Relaxed structures: Cmmm Nb5B6(010) on I23 Bi12GeO20(100)

10 cells of Nb5B6(010) on 1 of Bi12GeO20(100), with [10-3] along [001]; the film is strained by +1.5% and −3.1% in the plane and +0.6% along its normal. The learned potential PET-MAD placed the film on the substrate, for up to three pairs of terminations. DFT then relaxed up to 6 Å on each side of the interface, with the rest of the substrate held and the rest of the film rigid, and the same atoms of each slab alone.

The interface (120 B, 48 Bi, 4 Ge, 100 Nb and 80 O atoms), relaxed in r2SCAN+rVV10:
352
Lattice="10.1127 0 0 0 10.1127 0 0 0 56" pbc="T T F"
O 3.459 5.045 6.794
O 6.66 5.066 6.797
Bi 6.849 0.262 7.295
Bi 5 3.392 7.25
Bi 5.116 6.715 7.25
Bi 3.261 9.844 7.299
O 7.903 2.098 7.619
O 2.202 8.006 7.614
O 0.222 3.726 7.751
O 9.889 6.387 7.751
O 5.136 1.267 7.941
O 4.972 8.838 7.947
Bi 1.959 4.95 8.297
Bi 8.158 5.164 8.303
O 3.146 3.088 8.498
O 6.968 7.024 8.502
Bi 9.818 1.906 8.562
Bi 0.289 8.207 8.563
O 2.481 0.173 9.164
O 7.629 9.938 9.164
O 5.867 3.922 9.262
O 4.243 6.187 9.26
Bi 3.268 1.909 10.296
O 8.792 2.553 10.337
O 1.318 7.559 10.335
Bi 6.843 8.205 10.297
Ge 5.055 5.056 10.36
Bi 6.854 1.759 10.6
O 1.328 2.568 10.583
O 8.782 7.541 10.586
Bi 3.256 8.353 10.599
O 3.977 4.139 11.389
O 6.13 5.974 11.393
O 7.649 0.158 11.823
O 2.467 9.956 11.821
Bi 8.288 4.904 12.206
Bi 1.825 5.208 12.206
Bi 0.152 1.771 12.261
Bi 9.961 8.342 12.261
O 7.036 3.077 12.415
O 3.077 7.036 12.415
O 4.934 1.349 12.936
O 5.179 8.764 12.936
O 9.99 3.708 12.992
O 0.123 6.405 12.992
O 1.98 1.98 13.513
O 8.133 8.133 13.513
Bi 3.231 0.152 13.722
Bi 5.208 3.286 13.667
Bi 4.904 6.827 13.667
Bi 6.881 9.961 13.722
O 2.557 4.934 14.144
O 7.556 5.179 14.144
O 9.09 1.023 14.469
O 1.023 9.09 14.469
Bi 1.771 3.231 15.34
Bi 8.342 6.881 15.34
O 6.405 2.5 15.37
O 3.708 7.613 15.37
Ge 0 0 15.492
O 3.708 2.5 15.615
Bi 8.342 3.231 15.644
Bi 1.771 6.881 15.644
O 6.405 7.613 15.615
O 1.023 1.023 16.515
O 9.09 9.09 16.515
O 7.556 4.934 16.841
O 2.557 5.179 16.841
Bi 6.881 0.152 17.263
Bi 4.904 3.286 17.317
Bi 5.208 6.827 17.317
Bi 3.231 9.961 17.263
O 8.133 1.98 17.472
O 1.98 8.133 17.472
O 5.179 1.349 18.049
O 0.123 3.708 17.992
O 9.99 6.405 17.992
O 4.934 8.764 18.049
O 3.077 3.077 18.569
O 7.036 7.036 18.569
Bi 9.961 1.771 18.724
Bi 0.152 8.342 18.724
Bi 1.825 4.904 18.778
Bi 8.288 5.208 18.778
O 2.5 0.123 19.2
O 7.613 9.99 19.2
O 6.079 4.033 19.526
O 4.033 6.079 19.526
Bi 3.286 1.825 20.396
O 8.764 2.557 20.426
O 1.349 7.556 20.426
Bi 6.827 8.288 20.396
Ge 5.056 5.056 20.549
Bi 6.827 1.825 20.701
O 1.349 2.557 20.671
O 8.764 7.556 20.671
Bi 3.286 8.288 20.701
O 4.144 3.942 21.602
O 5.901 6.073 21.746
O 7.529 0.122 21.904
O 2.519 9.943 21.888
Bi 8.313 4.859 22.333
Bi 10.031 8.358 22.317
Bi 0.275 1.781 22.45
O 6.931 3.173 22.464
Bi 1.898 5.143 22.535
O 3.118 7.061 22.501
O 10.007 3.754 23.021
O 4.922 1.326 23.125
O 5.17 8.724 23.051
O 0.173 6.46 23.212
O 2.104 2.008 23.546
O 8.162 8.193 23.613
Bi 5.076 3.323 23.671
Bi 4.859 6.701 23.683
Bi 6.749 9.909 23.812
Bi 3.116 0.175 23.886
O 3.222 4.947 24.101
O 7.623 5.313 24.257
O 0.925 9.321 24.326
O 9.309 1.409 24.628
Bi 8.698 6.852 25.215
Ge 0.202 0.289 25.475
Bi 7.506 2.245 25.998
Bi 0.457 3.979 25.958
Bi 2.046 7.211 26.333
O 6.824 7.354 26.294
O 1.493 0.725 26.627
O 9.338 9.501 26.667
O 5.322 2.66 26.834
O 2.497 3.555 26.786
O 4.5 9.799 26.79
Nb 5.001 1.054 28.119
Nb 8.092 0.121 28.205
Nb 1.896 2.135 28.165
Nb 2.898 4.979 28.209
Nb 6.994 7.139 28.156
Nb 4.011 8.38 28.155
Nb 0.876 9.265 28.187
Nb 9.013 3.137 28.295
Nb 5.906 3.984 28.253
Nb 10.021 6.13 28.275
B 4.956 6.136 29.009
B 2.93 0.097 29.11
B 10.002 1.135 29.121
B 7.007 2.083 29.137
B 0.92 4.124 29.131
B 7.968 5.132 29.069
B 1.943 7.188 29.058
B 9.004 8.137 29.087
B 6.069 9.189 29.093
B 3.936 3.082 29.165
B 1.432 5.66 29.946
B 5.474 7.656 29.924
B 2.449 8.663 29.948
B 6.49 0.59 29.979
B 3.44 1.587 29.958
B 0.425 2.615 30.001
B 7.472 3.629 29.985
B 4.456 4.642 29.973
B 8.51 6.634 29.985
B 9.506 9.677 29.967
Nb 1.421 0.568 30.898
Nb 8.499 1.601 30.913
Nb 5.47 2.607 30.917
Nb 2.442 3.629 30.919
Nb 9.513 4.629 30.909
Nb 6.473 5.65 30.902
Nb 3.449 6.662 30.885
Nb 0.419 7.658 30.902
Nb 7.503 8.671 30.902
Nb 4.466 9.684 30.884
B 6.482 0.581 31.806
B 3.443 1.589 31.802
B 0.424 2.608 31.817
B 7.497 3.62 31.811
B 4.459 4.64 31.804
B 1.43 5.651 31.797
B 8.507 6.651 31.809
B 5.468 7.661 31.79
B 2.437 8.672 31.796
B 9.516 9.682 31.801
B 2.944 0.077 32.765
B 10.024 1.086 32.773
B 6.989 2.1 32.78
B 3.953 3.112 32.776
B 0.917 4.126 32.777
B 7.999 5.138 32.773
B 4.962 6.152 32.767
B 1.932 7.158 32.765
B 9.017 8.167 32.768
B 5.976 9.18 32.764
Nb 7.999 0.079 33.526
Nb 4.965 1.091 33.526
Nb 1.932 2.102 33.526
Nb 9.011 3.113 33.526
Nb 5.977 4.124 33.526
Nb 2.943 5.136 33.526
Nb 10.022 6.147 33.526
Nb 6.988 7.158 33.526
Nb 3.954 8.169 33.526
Nb 0.92 9.181 33.526
Nb 2.942 0.079 35.352
Nb 10.021 1.09 35.352
Nb 6.988 2.101 35.352
Nb 3.954 3.112 35.352
Nb 0.92 4.124 35.352
Nb 7.999 5.135 35.352
Nb 4.965 6.146 35.352
Nb 1.931 7.157 35.352
Nb 9.01 8.169 35.352
Nb 5.976 9.18 35.352
B 8 0.079 36.109
B 4.966 1.091 36.109
B 1.932 2.102 36.109
B 9.011 3.113 36.109
B 5.977 4.125 36.109
B 2.943 5.136 36.109
B 10.022 6.147 36.109
B 6.988 7.158 36.109
B 3.955 8.17 36.109
B 0.921 9.181 36.109
B 1.427 0.585 37.15
B 8.505 1.596 37.15
B 5.472 2.607 37.15
B 2.438 3.618 37.15
B 9.517 4.63 37.15
B 6.483 5.641 37.15
B 3.449 6.652 37.15
B 0.415 7.663 37.15
B 7.494 8.675 37.15
B 4.46 9.686 37.15
Nb 6.483 0.585 37.906
Nb 3.449 1.597 37.906
Nb 0.415 2.608 37.906
Nb 7.494 3.619 37.906
Nb 4.46 4.63 37.906
Nb 1.426 5.642 37.906
Nb 8.505 6.653 37.906
Nb 5.471 7.664 37.906
Nb 2.437 8.675 37.906
Nb 9.516 9.687 37.906
Nb 1.426 0.585 39.733
Nb 8.505 1.596 39.733
Nb 5.471 2.607 39.733
Nb 2.437 3.618 39.733
Nb 9.516 4.63 39.733
Nb 6.482 5.641 39.733
Nb 3.448 6.652 39.733
Nb 0.415 7.664 39.733
Nb 7.493 8.675 39.733
Nb 4.46 9.686 39.733
B 6.483 0.586 40.481
B 3.449 1.597 40.481
B 0.415 2.608 40.481
B 7.494 3.62 40.481
B 4.46 4.631 40.481
B 1.427 5.642 40.481
B 8.506 6.654 40.481
B 5.472 7.665 40.481
B 2.438 8.676 40.481
B 9.517 9.687 40.481
B 2.945 0.079 41.447
B 10.023 1.09 41.447
B 6.99 2.101 41.447
B 3.956 3.112 41.447
B 0.922 4.124 41.447
B 8.001 5.135 41.447
B 4.967 6.146 41.447
B 1.933 7.158 41.447
B 9.012 8.169 41.447
B 5.978 9.18 41.447
Nb 8.002 0.078 42.352
Nb 4.968 1.089 42.352
Nb 1.934 2.101 42.352
Nb 9.013 3.112 42.352
Nb 5.979 4.123 42.352
Nb 2.945 5.135 42.352
Nb 10.024 6.146 42.352
Nb 6.99 7.157 42.352
Nb 3.957 8.168 42.352
Nb 0.923 9.18 42.352
B 2.945 0.079 43.256
B 10.023 1.09 43.256
B 6.99 2.101 43.256
B 3.956 3.113 43.256
B 0.922 4.124 43.256
B 8.001 5.135 43.256
B 4.967 6.146 43.256
B 1.933 7.158 43.256
B 9.012 8.169 43.256
B 5.978 9.18 43.256
B 6.483 0.585 44.223
B 3.449 1.596 44.223
B 0.415 2.607 44.223
B 7.494 3.619 44.223
B 4.46 4.63 44.223
B 1.427 5.641 44.223
B 8.506 6.652 44.223
B 5.472 7.664 44.223
B 2.438 8.675 44.223
B 9.517 9.686 44.223
Nb 1.426 0.584 44.962
Nb 8.505 1.595 44.962
Nb 5.471 2.606 44.962
Nb 2.438 3.618 44.962
Nb 9.517 4.629 44.962
Nb 6.483 5.64 44.962
Nb 3.449 6.652 44.962
Nb 0.415 7.663 44.962
Nb 7.494 8.674 44.962
Nb 4.46 9.685 44.962
Nb 6.484 0.585 46.786
Nb 3.45 1.597 46.786
Nb 0.416 2.608 46.786
Nb 7.495 3.619 46.786
Nb 4.461 4.63 46.786
Nb 1.427 5.642 46.786
Nb 8.506 6.653 46.786
Nb 5.473 7.664 46.786
Nb 2.439 8.675 46.786
Nb 9.518 9.687 46.786
B 1.426 0.584 47.546
B 8.505 1.595 47.546
B 5.471 2.607 47.546
B 2.438 3.618 47.546
B 9.516 4.629 47.546
B 6.483 5.641 47.546
B 3.449 6.652 47.546
B 0.415 7.663 47.546
B 7.494 8.674 47.546
B 4.46 9.686 47.546
B 8 0.082 48.546
B 4.966 1.093 48.546
B 1.932 2.105 48.546
B 9.011 3.116 48.546
B 5.977 4.127 48.546
B 2.943 5.138 48.546
B 10.022 6.15 48.546
B 6.989 7.161 48.546
B 3.955 8.172 48.546
B 0.921 9.184 48.546
Nb 2.945 0.08 49.292
Nb 10.024 1.091 49.292
Nb 6.99 2.103 49.292
Nb 3.956 3.114 49.292
Nb 0.922 4.125 49.292
Nb 8.001 5.136 49.292
Nb 4.967 6.148 49.292
Nb 1.933 7.159 49.292
Nb 9.012 8.17 49.292
Nb 5.978 9.182 49.292

The strained slab of Cmmm Nb5B6(010) alone (120 B and 100 Nb atoms), relaxed in r2SCAN+rVV10:
220
Lattice="10.1127 0 0 0 10.1127 0 0 0 34.56" pbc="T T F"
Nb 7.99 0.074 6.783
Nb 4.956 1.085 6.783
Nb 1.922 2.097 6.783
Nb 9.001 3.108 6.783
Nb 5.968 4.119 6.783
Nb 2.934 5.13 6.783
Nb 10.012 6.142 6.783
Nb 6.979 7.153 6.783
Nb 3.945 8.164 6.783
Nb 0.911 9.175 6.783
B 2.934 0.074 7.505
B 10.012 1.085 7.505
B 6.979 2.097 7.505
B 3.945 3.108 7.505
B 0.911 4.119 7.505
B 7.99 5.13 7.505
B 4.956 6.142 7.505
B 1.922 7.153 7.505
B 9.001 8.164 7.505
B 5.967 9.176 7.505
B 6.473 0.58 8.416
B 3.439 1.591 8.416
B 0.406 2.602 8.416
B 7.484 3.614 8.416
B 4.451 4.625 8.416
B 1.417 5.636 8.416
B 8.496 6.647 8.416
B 5.462 7.659 8.416
B 2.428 8.67 8.416
B 9.507 9.681 8.416
Nb 1.417 0.58 9.359
Nb 8.496 1.591 9.359
Nb 5.462 2.602 9.359
Nb 2.428 3.614 9.359
Nb 9.507 4.625 9.359
Nb 6.473 5.636 9.359
Nb 3.439 6.647 9.359
Nb 0.405 7.659 9.359
Nb 7.484 8.67 9.359
Nb 4.45 9.681 9.359
B 6.473 0.58 10.258
B 3.439 1.591 10.258
B 0.406 2.602 10.258
B 7.484 3.614 10.258
B 4.45 4.625 10.258
B 1.417 5.636 10.258
B 8.496 6.647 10.258
B 5.462 7.659 10.258
B 2.428 8.67 10.258
B 9.507 9.681 10.258
B 2.934 0.074 11.218
B 10.013 1.085 11.218
B 6.979 2.097 11.218
B 3.945 3.108 11.218
B 0.911 4.119 11.218
B 7.99 5.13 11.218
B 4.956 6.142 11.218
B 1.922 7.153 11.218
B 9.001 8.164 11.218
B 5.968 9.175 11.218
Nb 7.99 0.074 11.98
Nb 4.956 1.085 11.98
Nb 1.923 2.097 11.98
Nb 9.001 3.108 11.98
Nb 5.968 4.119 11.98
Nb 2.934 5.13 11.98
Nb 10.013 6.142 11.98
Nb 6.979 7.153 11.98
Nb 3.945 8.164 11.98
Nb 0.911 9.175 11.98
Nb 2.933 0.073 13.807
Nb 10.012 1.085 13.807
Nb 6.978 2.096 13.807
Nb 3.945 3.107 13.807
Nb 0.911 4.119 13.807
Nb 7.99 5.13 13.807
Nb 4.956 6.141 13.807
Nb 1.922 7.152 13.807
Nb 9.001 8.164 13.807
Nb 5.967 9.175 13.807
B 7.99 0.074 14.564
B 4.957 1.086 14.564
B 1.923 2.097 14.564
B 9.002 3.108 14.564
B 5.968 4.119 14.564
B 2.934 5.131 14.564
B 10.013 6.142 14.564
B 6.979 7.153 14.564
B 3.945 8.165 14.564
B 0.912 9.176 14.564
B 1.417 0.579 15.605
B 8.496 1.591 15.605
B 5.463 2.602 15.605
B 2.429 3.613 15.605
B 9.508 4.625 15.605
B 6.474 5.636 15.605
B 3.44 6.647 15.605
B 0.406 7.658 15.605
B 7.485 8.669 15.605
B 4.451 9.681 15.605
Nb 6.473 0.58 16.36
Nb 3.439 1.591 16.36
Nb 0.406 2.603 16.36
Nb 7.485 3.614 16.36
Nb 4.451 4.625 16.36
Nb 1.417 5.636 16.36
Nb 8.496 6.648 16.36
Nb 5.462 7.659 16.36
Nb 2.428 8.67 16.36
Nb 9.507 9.682 16.36
Nb 1.417 0.58 18.188
Nb 8.495 1.591 18.188
Nb 5.462 2.602 18.188
Nb 2.428 3.613 18.188
Nb 9.507 4.625 18.188
Nb 6.473 5.636 18.188
Nb 3.439 6.647 18.188
Nb 0.405 7.658 18.188
Nb 7.484 8.67 18.188
Nb 4.45 9.681 18.188
B 6.474 0.581 18.936
B 3.44 1.592 18.936
B 0.406 2.603 18.936
B 7.485 3.615 18.936
B 4.451 4.626 18.936
B 1.417 5.637 18.936
B 8.496 6.648 18.936
B 5.463 7.66 18.936
B 2.429 8.671 18.936
B 9.508 9.682 18.936
B 2.935 0.073 19.902
B 10.014 1.085 19.902
B 6.98 2.096 19.902
B 3.947 3.107 19.902
B 0.913 4.119 19.902
B 7.992 5.13 19.902
B 4.958 6.141 19.902
B 1.924 7.152 19.902
B 9.003 8.164 19.902
B 5.969 9.175 19.902
Nb 7.992 0.073 20.806
Nb 4.959 1.084 20.806
Nb 1.925 2.096 20.806
Nb 9.004 3.107 20.806
Nb 5.97 4.118 20.806
Nb 2.936 5.13 20.806
Nb 10.015 6.141 20.806
Nb 6.981 7.152 20.806
Nb 3.947 8.163 20.806
Nb 0.914 9.175 20.806
B 2.935 0.074 21.711
B 10.014 1.085 21.711
B 6.98 2.096 21.711
B 3.947 3.107 21.711
B 0.913 4.119 21.711
B 7.992 5.13 21.711
B 4.958 6.141 21.711
B 1.924 7.153 21.711
B 9.003 8.164 21.711
B 5.969 9.175 21.711
B 6.474 0.58 22.678
B 3.44 1.591 22.678
B 0.406 2.602 22.678
B 7.485 3.614 22.678
B 4.451 4.625 22.678
B 1.417 5.636 22.678
B 8.496 6.647 22.678
B 5.463 7.659 22.678
B 2.429 8.67 22.678
B 9.508 9.681 22.678
Nb 1.417 0.579 23.417
Nb 8.496 1.59 23.417
Nb 5.462 2.601 23.417
Nb 2.428 3.613 23.417
Nb 9.507 4.624 23.417
Nb 6.474 5.635 23.417
Nb 3.44 6.646 23.417
Nb 0.406 7.658 23.417
Nb 7.485 8.669 23.417
Nb 4.451 9.68 23.417
Nb 6.475 0.58 25.241
Nb 3.441 1.591 25.241
Nb 0.407 2.603 25.241
Nb 7.486 3.614 25.241
Nb 4.452 4.625 25.241
Nb 1.418 5.636 25.241
Nb 8.497 6.648 25.241
Nb 5.463 7.659 25.241
Nb 2.43 8.67 25.241
Nb 9.508 9.682 25.241
B 1.417 0.579 26.001
B 8.496 1.59 26.001
B 5.462 2.602 26.001
B 2.428 3.613 26.001
B 9.507 4.624 26.001
B 6.473 5.635 26.001
B 3.44 6.647 26.001
B 0.406 7.658 26.001
B 7.485 8.669 26.001
B 4.451 9.681 26.001
B 7.991 0.077 27.001
B 4.957 1.088 27.001
B 1.923 2.1 27.001
B 9.002 3.111 27.001
B 5.968 4.122 27.001
B 2.934 5.133 27.001
B 10.013 6.145 27.001
B 6.979 7.156 27.001
B 3.946 8.167 27.001
B 0.912 9.179 27.001
Nb 2.935 0.075 27.747
Nb 10.014 1.086 27.747
Nb 6.981 2.098 27.747
Nb 3.947 3.109 27.747
Nb 0.913 4.12 27.747
Nb 7.992 5.131 27.747
Nb 4.958 6.143 27.747
Nb 1.924 7.154 27.747
Nb 9.003 8.165 27.747
Nb 5.969 9.177 27.747
